Relaxed structures from a DFT study of the reaction NH3(g) + CH3* → NH2* + CH4(g) (exchange with a surface group; the molecule's H atom bonds to the surface group's C atom, and the rest of the molecule stays on the surface) at a surface Ga atom on otherwise clean Al0.5Ga0.5N(10-10)

They can include metastable forms and reference structures, such as a clean host or a free molecule. Learned potentials proposed many of the starting structures, and made any amorphous part.

A slab (Al23CGa25H20N48), relaxed in r2SCAN+rVV10 with the first 48 atoms held:
117
Lattice="12.5614 0 0 0 10.1469 0 0 0 25" pbc="T T F"
H 0 4.567 6
H 3.14 4.571 6.01
H 6.281 4.567 6
H 9.421 4.567 6
H 0 9.644 6.01
H 3.14 9.641 6
H 6.281 9.644 6.01
H 9.421 9.644 6.01
H 0 2.247 6.54
H 3.14 2.247 6.54
H 6.281 2.247 6.54
H 9.421 2.247 6.54
H 0 7.321 6.54
H 3.14 7.321 6.54
H 6.281 7.321 6.54
H 9.421 7.321 6.54
Ga 0 0 7.497
Al 3.14 0 7.497
Ga 6.281 0 7.497
Ga 9.421 0 7.497
N 0 1.924 7.497
N 3.14 1.924 7.497
N 6.281 1.924 7.497
N 9.421 1.924 7.497
Al 0 5.073 7.497
Ga 3.14 5.073 7.497
Al 6.281 5.073 7.497
Al 9.421 5.073 7.497
N 0 6.997 7.497
N 3.14 6.997 7.497
N 6.281 6.997 7.497
N 9.421 6.997 7.497
Ga 1.57 2.537 8.403
Al 4.71 2.537 8.403
Ga 7.851 2.537 8.403
Al 10.991 2.537 8.403
N 1.57 4.461 8.403
N 4.71 4.461 8.403
N 7.851 4.461 8.403
N 10.991 4.461 8.403
Al 1.57 7.61 8.403
Ga 4.71 7.61 8.403
Al 7.851 7.61 8.403
Ga 10.991 7.61 8.403
N 1.57 9.534 8.403
N 4.71 9.534 8.403
N 7.851 9.534 8.403
N 10.991 9.534 8.403
N 1.617 1.913 10.237
N 4.672 1.884 10.164
N 7.837 1.91 10.224
N 10.995 1.915 10.174
Al 1.59 5.039 10.205
Al 4.705 5.028 10.199
Al 7.837 5.04 10.206
Ga 10.995 5.056 10.241
N 4.678 6.926 10.215
N 1.568 6.966 10.187
N 7.881 6.957 10.174
Ga 1.583 10.105 10.249
Al 4.702 10.114 10.208
Ga 7.846 10.112 10.243
N 10.998 7.015 10.255
Ga 10.995 10.096 10.251
Ga 0.015 2.547 11.088
Al 3.172 2.531 11.1
Ga 6.234 2.527 11.123
Ga 9.419 2.553 11.098
N 3.157 4.436 11.103
N 0.05 4.473 11.119
N 6.263 4.49 11.116
N 9.375 4.481 11.124
Al 0.015 7.596 11.085
Al 3.132 7.588 11.052
Ga 6.279 7.617 11.061
Al 9.417 7.589 11.088
N 3.187 9.458 11.095
N 6.233 9.548 11.143
N 0.011 9.484 11.196
N 9.414 9.464 11.152
N 3.178 1.912 12.888
Al 3.115 5.031 12.921
Al 6.305 5.04 12.94
N 3.168 6.929 12.884
N 0.004 6.966 12.915
N 9.388 6.986 12.932
N 6.249 1.851 12.961
N 9.441 1.897 12.989
N 12.538 1.861 12.978
N 6.285 6.924 12.967
Al 0.009 10.116 13.038
Ga 3.172 10.119 13.019
Al 6.27 10.105 13.026
Ga 0.007 5.032 13.061
Ga 9.418 5.036 13.062
Ga 9.397 10.099 13.067
Al 4.716 7.717 13.505
Al 10.998 2.634 13.608
Ga 1.595 2.655 13.583
Ga 7.819 2.659 13.606
Al 7.828 7.719 13.574
Ga 1.595 7.759 13.577
Ga 10.989 7.772 13.589
N 4.709 4.47 13.743
N 10.993 4.382 13.845
N 1.636 4.456 13.823
N 7.787 4.462 13.832
N 4.745 9.442 13.781
N 1.562 9.545 13.827
N 7.797 9.46 13.803
N 11.026 9.557 13.861
Ga 4.701 2.49 13.991
H 4.703 4.771 14.719
C 4.65 2.081 15.901
H 4.625 1.003 16.054
H 3.772 2.531 16.373
H 5.534 2.485 16.402

A slab (Al23CGa25H23N49), relaxed in r2SCAN+rVV10 with the first 48 atoms held:
121
Lattice="12.5614 0 0 0 10.1469 0 0 0 25" pbc="T T F"
H 0 4.567 6
H 3.14 4.571 6.01
H 6.281 4.567 6
H 9.421 4.567 6
H 0 9.644 6.01
H 3.14 9.641 6
H 6.281 9.644 6.01
H 9.421 9.644 6.01
H 0 2.247 6.54
H 3.14 2.247 6.54
H 6.281 2.247 6.54
H 9.421 2.247 6.54
H 0 7.321 6.54
H 3.14 7.321 6.54
H 6.281 7.321 6.54
H 9.421 7.321 6.54
Ga 0 0 7.497
Al 3.14 0 7.497
Ga 6.281 0 7.497
Ga 9.421 0 7.497
N 0 1.924 7.497
N 3.14 1.924 7.497
N 6.281 1.924 7.497
N 9.421 1.924 7.497
Al 0 5.073 7.497
Ga 3.14 5.073 7.497
Al 6.281 5.073 7.497
Al 9.421 5.073 7.497
N 0 6.997 7.497
N 3.14 6.997 7.497
N 6.281 6.997 7.497
N 9.421 6.997 7.497
Ga 1.57 2.537 8.403
Al 4.71 2.537 8.403
Ga 7.851 2.537 8.403
Al 10.991 2.537 8.403
N 1.57 4.461 8.403
N 4.71 4.461 8.403
N 7.851 4.461 8.403
N 10.991 4.461 8.403
Al 1.57 7.61 8.403
Ga 4.71 7.61 8.403
Al 7.851 7.61 8.403
Ga 10.991 7.61 8.403
N 1.57 9.534 8.403
N 4.71 9.534 8.403
N 7.851 9.534 8.403
N 10.991 9.534 8.403
N 1.616 1.913 10.235
N 4.672 1.883 10.163
N 7.837 1.908 10.224
N 10.995 1.914 10.174
Al 1.591 5.045 10.203
Al 4.704 5.031 10.197
Al 7.836 5.046 10.204
Ga 10.996 5.056 10.242
N 4.679 6.924 10.212
N 1.574 6.97 10.189
N 7.875 6.961 10.176
Ga 1.584 10.103 10.247
Al 4.703 10.111 10.207
Ga 7.843 10.107 10.243
N 10.999 7.014 10.251
Ga 10.995 10.096 10.252
Ga 0.016 2.546 11.085
Al 3.171 2.531 11.094
Ga 6.235 2.526 11.118
Ga 9.418 2.553 11.093
N 3.155 4.434 11.101
N 0.053 4.473 11.123
N 6.264 4.488 11.114
N 9.374 4.481 11.127
Al 0.017 7.597 11.078
Al 3.148 7.587 11.071
Ga 6.26 7.615 11.087
Al 9.415 7.588 11.078
N 3.186 9.459 11.09
N 6.233 9.548 11.141
N 0.012 9.485 11.199
N 9.415 9.465 11.155
N 3.171 1.908 12.881
Al 3.115 5.041 12.911
Al 6.308 5.051 12.931
N 3.176 6.934 12.888
N 0 6.965 12.908
N 9.392 6.985 12.924
N 6.252 1.846 12.958
N 9.439 1.899 12.989
N 12.539 1.863 12.979
N 6.276 6.929 12.973
Al 0.012 10.116 13.041
Ga 3.186 10.106 13.006
Al 6.255 10.093 13.02
Ga 0.009 5.035 13.061
Ga 9.417 5.038 13.062
Ga 9.394 10.1 13.068
Al 7.827 7.721 13.544
Ga 1.597 7.757 13.549
Al 10.998 2.636 13.603
Ga 1.597 2.66 13.576
Ga 7.816 2.663 13.599
Ga 10.988 7.776 13.579
N 4.711 4.457 13.729
Al 4.71 7.668 13.696
N 1.642 4.463 13.836
N 7.783 4.466 13.843
N 4.743 9.444 13.784
N 1.567 9.541 13.83
N 7.792 9.459 13.807
N 10.994 4.384 13.851
N 11.026 9.559 13.865
Ga 4.698 2.476 13.963
H 4.709 4.731 14.71
N 4.618 7.159 15.656
C 4.606 2.097 15.887
H 3.808 6.616 15.944
H 4.243 1.081 16.041
H 5.441 6.705 16.043
H 4.547 8.085 16.077
H 5.591 2.178 16.355
H 3.932 2.793 16.396

A slab (Al23Ga25H19N49), relaxed in r2SCAN+rVV10 with the first 48 atoms held:
116
Lattice="12.5614 0 0 0 10.1469 0 0 0 25" pbc="T T F"
H 0 4.567 6
H 3.14 4.571 6.01
H 6.281 4.567 6
H 9.421 4.567 6
H 0 9.644 6.01
H 3.14 9.641 6
H 6.281 9.644 6.01
H 9.421 9.644 6.01
H 0 2.247 6.54
H 3.14 2.247 6.54
H 6.281 2.247 6.54
H 9.421 2.247 6.54
H 0 7.321 6.54
H 3.14 7.321 6.54
H 6.281 7.321 6.54
H 9.421 7.321 6.54
Ga 0 0 7.497
Al 3.14 0 7.497
Ga 6.281 0 7.497
Ga 9.421 0 7.497
N 0 1.924 7.497
N 3.14 1.924 7.497
N 6.281 1.924 7.497
N 9.421 1.924 7.497
Al 0 5.073 7.497
Ga 3.14 5.073 7.497
Al 6.281 5.073 7.497
Al 9.421 5.073 7.497
N 0 6.997 7.497
N 3.14 6.997 7.497
N 6.281 6.997 7.497
N 9.421 6.997 7.497
Ga 1.57 2.537 8.403
Al 4.71 2.537 8.403
Ga 7.851 2.537 8.403
Al 10.991 2.537 8.403
N 1.57 4.461 8.403
N 4.71 4.461 8.403
N 7.851 4.461 8.403
N 10.991 4.461 8.403
Al 1.57 7.61 8.403
Ga 4.71 7.61 8.403
Al 7.851 7.61 8.403
Ga 10.991 7.61 8.403
N 1.57 9.534 8.403
N 4.71 9.534 8.403
N 7.851 9.534 8.403
N 10.991 9.534 8.403
N 1.613 1.912 10.23
N 4.674 1.884 10.161
N 7.838 1.91 10.226
N 10.999 1.915 10.178
Al 1.588 5.04 10.204
Al 4.704 5.029 10.198
Al 7.837 5.04 10.207
Ga 10.997 5.054 10.242
N 4.68 6.925 10.215
N 1.568 6.967 10.187
N 7.88 6.957 10.175
Ga 1.582 10.104 10.248
Al 4.702 10.114 10.207
Ga 7.846 10.111 10.245
N 10.998 7.014 10.254
Ga 10.996 10.097 10.252
Ga 0.021 2.544 11.101
Al 3.164 2.533 11.083
Ga 6.236 2.527 11.119
Ga 9.422 2.553 11.1
N 3.157 4.438 11.1
N 0.051 4.471 11.119
N 6.261 4.49 11.119
N 9.375 4.48 11.124
Al 0.015 7.597 11.086
Al 3.133 7.585 11.05
Ga 6.278 7.618 11.062
Al 9.418 7.589 11.088
N 3.188 9.453 11.092
N 6.23 9.549 11.147
N 0.012 9.485 11.198
N 9.415 9.465 11.153
N 3.168 1.906 12.85
Al 3.113 5.031 12.919
Al 6.306 5.043 12.944
N 3.175 6.929 12.885
N 0.006 6.96 12.914
N 9.388 6.985 12.932
N 6.251 1.852 12.965
N 9.443 1.896 12.993
N 12.553 1.863 12.995
N 6.28 6.926 12.973
Al 0.011 10.116 13.042
Ga 3.166 10.119 13.011
Al 6.27 10.106 13.031
Ga 0.012 5.025 13.06
Ga 9.421 5.035 13.062
Ga 9.398 10.097 13.067
Al 4.715 7.728 13.508
Ga 1.62 2.647 13.631
Al 11.005 2.629 13.615
Ga 7.823 2.661 13.611
Ga 1.595 7.749 13.579
Al 7.829 7.718 13.576
Ga 10.991 7.767 13.59
N 10.995 4.379 13.843
N 1.64 4.459 13.821
N 4.71 4.461 13.753
N 7.788 4.464 13.835
N 1.564 9.535 13.822
N 4.741 9.454 13.796
N 7.796 9.46 13.803
Ga 4.677 2.499 13.927
N 11.027 9.553 13.859
H 4.684 4.76 14.73
N 4.243 2.055 15.674
H 4.36 1.064 15.858
H 4.692 2.565 16.424
